Relaxed structures from a DFT study of one CH4 molecule in porous organosilicate glass (SiCOH) with two methyl groups to three Si (modelled as Si27C18O45H54)

They can include metastable forms, forms that only their symmetry keeps from distorting, and reference structures, such as a clean host or a free molecule. Many lattices were held, and may come from another functional. Learned potentials proposed many of the starting structures, and made any amorphous part.

A cell of the film with one added CH4 (19 C, 58 H, 45 O and 27 Si atoms), relaxed in r2SCAN+rVV10:
149
Lattice="13.3844 -0.1208 0.0651 -0.1024 13.5384 -0.6705 0.1121 -0.6492 11.4552" pbc="T T T"
H 11.618 6.784 -0.281
C 7.5 11.864 0.109
O 10.33 12.066 0.141
C 0.769 7.952 0.2
H 2.669 0.225 0.331
O 6.121 4.714 0.346
H 11.197 5.156 0.301
H 0.399 6.926 0.3
H 7.504 10.782 0.277
H -0.051 8.645 0.409
H 1.792 12.374 0.417
Si 8.473 1.942 0.477
Si 11.799 11.467 0.479
H 6.576 12.269 0.533
H 3.53 12.641 0.623
C 2.559 13.139 0.561
O 12.18 1.29 0.733
O 5.038 1.556 0.853
Si 8.984 12.643 0.865
H 1.544 8.09 0.953
H 3.999 6.962 1.224
O 9.066 0.723 1.347
O 12.651 12.586 1.304
H 2.905 5.565 1.383
O 11.696 10.137 1.38
O 7.879 3.072 1.469
H 1.755 10.491 1.537
Si 6.715 4.187 1.766
C 3.48 6.313 1.933
Si 12.696 0.675 2.132
H 8.261 6.022 2.188
H 2.822 9.246 2.192
O 0.79 1.349 2.422
Si 4.938 1.934 2.432
C 2.293 10.171 2.433
O 9.054 12.304 2.447
H 11.143 7.288 2.457
H 9.645 8.229 2.467
O 5.516 3.452 2.609
H 4.203 5.801 2.569
H 2.806 6.901 2.559
Si 2.256 0.675 2.668
C 7.42 5.578 2.729
H 3.045 10.935 2.655
H 5.437 13.281 2.742
O 3.364 1.863 2.845
H 6.674 6.359 2.902
Si 11.563 9.659 2.939
C 10.606 8.09 2.974
H 6.979 0.749 3.143
O 11.662 1.1 3.295
C 5.93 0.766 3.458
O 13.049 9.432 3.537
H 7.789 5.234 3.7
O 10.801 10.821 3.781
Si 1.176 9.961 3.888
Si 9.652 11.965 3.921
H 10.402 7.762 3.997
O 2.184 -0.139 4.083
H 1.839 5.127 4.095
H 4.717 8.287 4.136
H 5.909 1.085 4.506
H 3.36 4.352 4.546
Si 1.071 12.936 4.596
H 4.644 9.975 4.667
H 7.813 10.509 4.656
O 1.148 11.336 4.76
Si 11.747 0.669 4.875
C 2.343 4.564 4.888
O 1.74 8.791 4.865
O 13.047 -0.296 4.991
H 1.812 3.613 4.995
C 4.598 8.937 5.01
C 8.299 11.414 5.034
H 7.536 12.194 5.12
O 10.434 -0.229 5.219
H 12.254 7.493 5.517
H 12.687 2.788 5.623
H 3.481 2.368 5.697
H 5.449 8.763 5.676
Si 3.009 8.539 5.856
C 11.89 2.124 5.977
H 10.968 2.709 6.031
H 8.682 11.204 6.037
H 4.147 11.95 5.953
H 4.473 1.01 6.215
O 3.02 6.978 6.264
Si 2.284 5.541 6.439
H 5.568 12.894 6.447
C 12.304 7.862 6.545
H 12.917 8.768 6.538
C 3.837 1.824 6.574
O 1.599 0.068 6.658
O 0.721 5.769 6.825
C 4.867 12.116 6.762
H 11.291 8.127 6.863
H 5.435 11.19 6.897
H 12.159 1.813 6.991
H 4.445 2.503 7.178
O 2.825 9.438 7.193
H 11.686 11.91 7.163
H 9.699 0.742 7.357
Si 2.461 1.103 7.557
O 3.061 4.795 7.67
Si 13.007 6.576 7.652
H 11.181 10.314 7.747
O 1.424 2.227 8.116
C 11.477 11.319 8.062
H 8.313 1.51 8.158
H 7.324 3.927 8.183
O 11.786 5.615 8.161
C 9.225 0.929 8.325
O 0.8 10.671 8.325
Si 4.028 12.583 8.338
Si 2.293 10.091 8.566
H 10.632 11.777 8.586
H 8.923 -0.035 8.747
O 3.057 0.252 8.812
O 10.692 3.305 8.92
O 0.355 7.374 8.877
O 3.295 11.288 8.989
C 7.433 4.225 9.23
H 7.584 5.31 9.248
Si 12.95 11.254 9.159
Si 11.736 4.489 9.332
Si 3.228 4.977 9.273
O 13.236 3.867 9.415
Si 10.348 1.815 9.475
Si 1.089 2.975 9.514
O 11.76 1.016 9.635
H 8.339 3.764 9.625
O 0.034 12.866 9.563
O 4.757 4.788 9.723
O 2.726 6.443 9.696
O 2.243 9.001 9.761
O 5.483 2.243 10.03
O 2.364 3.822 10.023
Si 1.552 7.537 9.967
O 5.25 -0.425 10.059
Si 5.945 3.809 10.219
O 12.637 10.429 10.543
H 7.579 11.392 10.484
O 0.725 1.857 10.622
Si 12.919 0.645 10.697
Si 5.798 0.866 10.836
C 11.187 5.218 10.932
H 10.121 5.468 10.868
O 7.406 0.71 10.977
O 9.698 1.956 10.969
